Relaxed structures: GaAs0.6875Sb0.3125/AlAs on AlAs(001)

Each layer is strained to the substrate's lattice, and an alloy is one quasirandom cell.

A superlattice of the two layers (Al24As42Ga24Sb6), relaxed in r2SCAN:
96
Lattice="8.0115 0 0 0 8.0115 0 0 0 34.7291" pbc="T T T"
Ga 0.073 8.008 0.734
Ga 3.923 8.009 0.728
Ga 0.002 4.011 0.84
Ga 4.003 4.008 0.839
As 2.003 8.007 2.216
As 2.005 4.012 2.268
As 6.006 4.009 2.28
Sb 6.001 8.003 2.259
Ga 2.002 1.983 3.656
Ga 2.012 6.031 3.679
Ga 6.008 2.081 3.772
Ga 6 5.925 3.793
As 0.034 1.998 5.129
As 3.97 1.999 5.131
As 0.035 6.015 5.14
As 3.972 6.012 5.18
Ga 0.095 4.003 6.518
Ga 0.008 0.004 6.583
Ga 4.001 0.028 6.611
Ga 3.906 3.979 6.552
As 1.989 0.02 8.039
As 6.028 0.037 8.037
As 1.983 3.977 8.027
Sb 6.023 3.99 8.053
Ga 2.002 5.988 9.399
Ga 1.937 2.014 9.502
Ga 6.007 6.122 9.514
Ga 6.112 1.913 9.616
As 0.054 2.007 11.084
Sb 3.985 1.999 11.098
Sb 0.038 6.012 11.073
Sb 3.966 6.004 11.085
Ga 0.119 0.092 12.586
Ga 0.002 3.926 12.639
Ga 4.014 4.002 12.738
Ga 3.873 8.006 12.692
Sb 6.029 0.01 14.107
As 1.983 3.987 14.119
As 6.036 3.979 14.132
As 1.967 0.017 14.173
Ga 2 2.019 15.589
Ga 6.038 5.921 15.619
Ga 1.975 5.99 15.558
Ga 6.01 2.075 15.656
As 0.016 2.022 17.049
As 3.988 2.022 17.04
As 0.017 5.984 17.045
As 3.992 5.986 16.993
Al 0.001 8.009 18.438
Al 4.004 7.999 18.418
Al 0.019 4.004 18.48
Al 3.986 4.016 18.458
As 2.009 4.008 19.904
As 6.002 4.009 19.868
As 2.008 8.006 19.859
As 6.003 8.007 19.854
Al 2.007 1.992 21.297
Al 6.004 1.999 21.284
Al 2.004 6.017 21.304
Al 6.006 6.011 21.291
As 4.008 1.999 22.718
As 8.008 1.999 22.709
As 4.008 6.012 22.721
As 8.008 6.012 22.717
Al 4.006 0 24.143
Al 8.009 0.001 24.139
Al 4.005 4.005 24.139
Al 8.01 4.004 24.135
As 2.001 0.001 25.562
As 6.009 0.001 25.561
As 2.001 4.005 25.562
As 6.009 4.005 25.562
Al 2.001 2.002 26.987
Al 6.007 2 26.983
Al 2 6.01 26.986
Al 6.008 6.012 26.982
As 4.007 1.998 28.407
As 8.007 1.997 28.407
As 4.007 6.014 28.406
As 8.007 6.014 28.408
Al 4.004 0 29.84
Al 8.01 0.001 29.841
Al 4.013 4.006 29.818
Al 8 4.005 29.818
As 2 4.005 31.215
As 2.001 0.001 31.267
As 6.007 0.001 31.27
As 6.006 4.005 31.254
Al 2.002 2.03 32.661
Al 6.006 2.009 32.689
Al 2.001 5.98 32.657
Al 6.007 6.003 32.686
As 0.013 2.031 34.095
As 3.989 2.031 34.092
As 0.013 5.982 34.088
As 3.989 5.98 34.087
